Relaxed structures: P42/mnm CoF2(110) on Pmn21 Ag3PS4(100)

2 cells of CoF2(110) on 1 of Ag3PS4(100), with [001] along [001]; the film is strained by +4.7% and +2.1% in the plane and −1.5% along its normal. The learned potential PET-MAD placed the film on the substrate, for up to three pairs of terminations. DFT then relaxed up to 6 Å on each side of the interface, with the rest of the substrate held and the rest of the film rigid, and the same atoms of each slab alone.

The interface (18 Ag, 24 Co, 48 F, 6 P and 24 S atoms), relaxed in r2SCAN+rVV10:
120
Lattice="6.4887 0 0 0 6.8547 0 0 0 56" pbc="T T F"
S 2.306 4.721 7.142
Ag 2.639 2.482 7.756
S 5.258 5.432 8.474
P 3.236 5.496 8.765
S 2.385 0.536 9.023
Ag 6.286 0.552 9.443
S 2.688 4.559 10.547
Ag 3.548 2.122 10.606
Ag 0.139 4.883 10.715
S 5.987 2.406 11.03
P 0.167 1.339 12.684
S 2.207 1.321 12.684
Ag 3.223 5.852 12.684
S 5.789 6.331 12.684
S 6.021 2.363 14.359
Ag 0.337 4.81 14.37
Ag 3.581 2.045 14.775
S 2.776 4.492 14.787
S 2.545 0.523 16.462
Ag 6.468 1.003 16.462
P 3.411 5.516 16.462
S 5.451 5.534 16.462
Ag 3.581 2.045 18.149
S 2.776 4.492 18.137
S 6.021 2.363 18.566
Ag 0.337 4.81 18.554
P 0.167 1.339 20.241
S 2.207 1.321 20.241
Ag 3.223 5.852 20.241
S 5.789 6.331 20.241
S 6.021 2.363 21.916
Ag 0.337 4.81 21.927
Ag 3.581 2.045 22.332
S 2.776 4.492 22.344
Ag 0.152 0.854 23.863
P 3.425 5.496 24.044
S 5.463 5.485 23.979
S 2.667 0.563 24.128
S 2.801 4.52 25.77
S 6.048 2.187 25.939
Ag 0.291 4.632 25.94
Ag 3.451 2.021 26.124
Ag 3.253 6.329 27.591
S 5.827 6.193 27.721
P 6.448 1.282 27.765
S 1.965 1.529 28.318
Ag 0.704 4.157 28.69
S 5.284 2.384 29.034
F 2.206 5.278 30.156
F 5.45 5.191 30.343
Co 5.457 1.873 31.343
F 0.604 0.562 31.384
F 3.815 0.561 31.359
Co 2.21 1.834 31.406
F 0.675 3.193 31.433
F 3.747 3.182 31.419
Co 3.819 5.292 31.424
Co 0.587 5.325 31.471
F 2.211 5.374 32.689
F 5.448 5.369 32.747
F 2.216 1.871 33.404
F 5.46 1.895 33.359
Co 0.588 1.898 34.656
Co 3.84 1.898 34.656
F 0.596 3.98 34.657
F 3.827 3.978 34.664
Co 2.214 5.33 34.67
Co 5.454 5.33 34.684
F 0.594 6.674 34.685
F 3.829 6.678 34.687
F 2.213 1.906 35.926
F 5.457 1.906 35.926
F 2.213 5.33 36.642
F 5.457 5.33 36.642
F 0.591 0.562 37.896
F 3.836 0.562 37.896
Co 2.213 1.905 37.897
Co 5.457 1.905 37.897
F 0.59 3.248 37.898
F 3.834 3.248 37.898
Co 0.591 5.332 37.898
Co 3.835 5.332 37.898
F 2.213 5.333 39.152
F 5.457 5.333 39.152
F 2.213 1.903 39.869
F 5.457 1.903 39.869
Co 0.591 1.905 41.124
Co 3.835 1.905 41.124
F 0.591 3.989 41.122
F 3.836 3.989 41.122
Co 2.213 5.332 41.124
Co 5.457 5.332 41.124
F 0.59 6.676 41.125
F 3.834 6.676 41.125
F 2.213 1.906 42.379
F 5.457 1.906 42.379
F 2.213 5.33 43.095
F 5.457 5.33 43.095
F 0.581 0.549 44.349
F 3.825 0.549 44.349
Co 0.591 5.329 44.322
Co 3.836 5.329 44.322
Co 2.203 1.903 44.388
Co 5.448 1.903 44.388
F 0.58 3.256 44.351
F 3.825 3.256 44.351
F 2.215 5.332 45.596
F 5.459 5.332 45.596
F 2.213 1.907 46.352
F 5.457 1.907 46.352
Co 2.217 5.334 47.553
Co 5.462 5.334 47.553
F 0.595 4.09 47.743
F 3.84 4.09 47.743
F 0.593 6.576 47.737
F 3.838 6.576 47.737
Co 0.599 1.903 47.759
Co 3.844 1.903 47.759
F 2.223 1.904 48.838
F 5.467 1.904 48.838

The strained slab of P42/mnm CoF2(110) alone (24 Co and 48 F atoms), relaxed in r2SCAN+rVV10:
72
Lattice="6.4887 0 0 0 6.8547 0 0 0 32" pbc="T T F"
F 2.214 5.368 6.678
F 5.46 5.368 6.678
F 0.593 0.652 7.798
F 3.837 0.654 7.8
F 0.593 3.157 7.816
F 3.837 3.157 7.814
Co 0.592 5.311 7.79
Co 3.837 5.312 7.79
Co 2.215 1.889 7.95
Co 5.46 1.889 7.949
F 2.213 5.323 9.164
F 5.458 5.323 9.164
F 2.212 1.902 9.911
F 5.458 1.903 9.911
Co 2.212 5.327 11.134
Co 5.457 5.327 11.134
Co 0.59 1.901 11.181
Co 3.835 1.901 11.181
F 0.59 3.974 11.158
F 3.835 3.974 11.156
F 0.59 6.683 11.152
F 3.835 6.682 11.156
F 2.212 1.903 12.418
F 5.457 1.903 12.418
F 2.212 5.327 13.134
F 5.457 5.327 13.134
F 0.59 0.559 14.387
F 3.835 0.559 14.387
Co 2.212 1.901 14.389
Co 5.456 1.901 14.389
F 0.589 3.245 14.39
F 3.833 3.245 14.39
Co 0.59 5.329 14.389
Co 3.834 5.329 14.389
F 2.212 5.33 15.644
F 5.457 5.33 15.644
F 2.212 1.9 16.361
F 5.457 1.9 16.361
Co 0.59 1.902 17.616
Co 3.834 1.902 17.616
F 0.59 3.986 17.614
F 3.835 3.986 17.614
Co 2.212 5.329 17.615
Co 5.456 5.329 17.615
F 0.589 6.673 17.617
F 3.833 6.673 17.617
F 2.212 1.903 18.871
F 5.457 1.903 18.871
F 2.212 5.327 19.587
F 5.457 5.327 19.587
F 0.58 0.546 20.841
F 3.824 0.546 20.841
F 0.579 3.253 20.843
F 3.824 3.253 20.843
Co 0.591 5.326 20.814
Co 3.835 5.326 20.814
Co 2.203 1.9 20.88
Co 5.447 1.9 20.88
F 2.214 5.329 22.088
F 5.459 5.329 22.088
F 2.212 1.904 22.844
F 5.457 1.904 22.844
Co 2.217 5.331 24.045
Co 5.461 5.331 24.045
F 0.595 4.088 24.235
F 3.839 4.088 24.235
F 0.593 6.573 24.229
F 3.837 6.573 24.229
Co 0.599 1.9 24.251
Co 3.843 1.9 24.251
F 2.222 1.901 25.33
F 5.466 1.901 25.33
